Relaxed crystal structures

TbO(OH) (P-421m), relaxed in r2SCAN:
{"group": "P-42_1m", "cell": {"a": 5.585, "c": 5.457}, "sites": [["Tb", "4e", 0.2202, 0.7202, 0.1997], ["O", "2a", 0, 0, 0], ["O", "2c", 0, 0.5, 0.9082], ["O", "4e", 0.3224, 0.8224, 0.6041], ["H", "4e", 0.2153, 0.7153, 0.6925]]}

TbHO (Pnma), relaxed in r2SCAN:
{"group": "Pnma", "cell": {"a": 7.55, "b": 3.778, "c": 5.344}, "sites": [["Tb", "4c", 0.1263, 0.25, 0.2779], ["O", "4c", 0.3568, 0.25, 0.0089], ["H", "4c", 0.3975, 0.25, 0.509]]}

Tb2(O2)3 (R-3c), relaxed in r2SCAN:
{"group": "R-3c", "cell": {"a": 5.753, "c": 19.517}, "sites": [["Tb", "12c", 0, 0, 0.3703], ["O", "36f", 0.3308, 0.0693, 0.2838]]}

Tb2O3 (P6322), relaxed in r2SCAN:
{"group": "P6_322", "cell": {"a": 5.638, "c": 5.633}, "sites": [["Tb", "2b", 0, 0, 0.25], ["Tb", "2c", "1/3", "2/3", 0.25], ["O", "6g", 0.3165, 0, 0]]}

Tb2O3 (P-3m1), relaxed in r2SCAN:
{"group": "P-3m1", "cell": {"a": 3.681, "c": 5.85}, "sites": [["Tb", "2d", "1/3", "2/3", 0.2492], ["O", "2d", "1/3", "2/3", 0.6457], ["O", "1a", 0, 0, 0]]}

Tb2O3 (P63/mmc), relaxed in r2SCAN:
{"group": "P6_3/mmc", "cell": {"a": 3.63, "c": 12.344}, "sites": [["Tb", "4f", "1/3", "2/3", 0.1208], ["O", "4f", "1/3", "2/3", 0.9315], ["O", "2b", 0, 0, 0.25]]}

Tb3HO4 (P-6m2), relaxed in r2SCAN:
{"group": "P-6m2", "cell": {"a": 3.666, "c": 18.544}, "sites": [["Tb", "2g", 0, 0, 0.0856], ["Tb", "2h", "1/3", "2/3", 0.2538], ["Tb", "2i", "2/3", "1/3", 0.4139], ["O", "1e", "2/3", "1/3", 0], ["O", "2h", "1/3", "2/3", 0.1222], ["O", "2i", "2/3", "1/3", 0.2867], ["O", "2h", "1/3", "2/3", 0.3805], ["O", "1b", 0, 0, 0.5], ["H", "2g", 0, 0, 0.2016]]}

Tb3HO4 (P-6m2), relaxed in PBEsol:
{"group": "P-6m2", "cell": {"a": 3.651, "c": 18.39}, "sites": [["Tb", "2g", 0, 0, 0.0854], ["Tb", "2h", "1/3", "2/3", 0.2537], ["Tb", "2i", "2/3", "1/3", 0.414], ["O", "1e", "2/3", "1/3", 0], ["O", "2h", "1/3", "2/3", 0.1224], ["O", "2i", "2/3", "1/3", 0.2868], ["O", "2h", "1/3", "2/3", 0.3804], ["O", "1b", 0, 0, 0.5], ["H", "2g", 0, 0, 0.2018]]}

Tb3HO4 (P-6m2), relaxed in r2SCAN:
{"group": "P-6m2", "cell": {"a": 3.665, "c": 18.84}, "sites": [["Tb", "2g", 0, 0, 0.0807], ["Tb", "2h", "1/3", "2/3", 0.2589], ["Tb", "2i", "2/3", "1/3", 0.4155], ["O", "1e", "2/3", "1/3", 0], ["H", "2h", "1/3", "2/3", 0.0963], ["O", "2i", "2/3", "1/3", 0.2925], ["O", "2h", "1/3", "2/3", 0.382], ["O", "1b", 0, 0, 0.5], ["O", "2g", 0, 0, 0.1872]]}

Tb(OH)3 (P63/m), relaxed in r2SCAN:
{"group": "P6_3/m", "cell": {"a": 5.606, "c": 6.505}, "sites": [["Tb", "2b", 0, 0, 0], ["O", "6h", 0.3316, 0.1367, 0.25], ["H", "6h", 0.4886, 0.1066, 0.25]]}

Tb(OH)3 (P2/m), relaxed in r2SCAN:
{"group": "P2/m", "cell": {"a": 5.3, "b": 6.635, "c": 5.38, "beta": 89.51}, "sites": [["Tb", "2i", 0, 0.2189, 0], ["O", "2m", 0.2574, 0, 0.2254], ["O", "2m", 0.7774, 0, 0.251], ["O", "2n", 0.2342, 0.5, 0.0779], ["H", "2m", 0.2312, 0, 0.406], ["H", "2m", 0.5926, 0, 0.2269], ["H", "2n", 0.3972, 0.5, 0.1547]]}
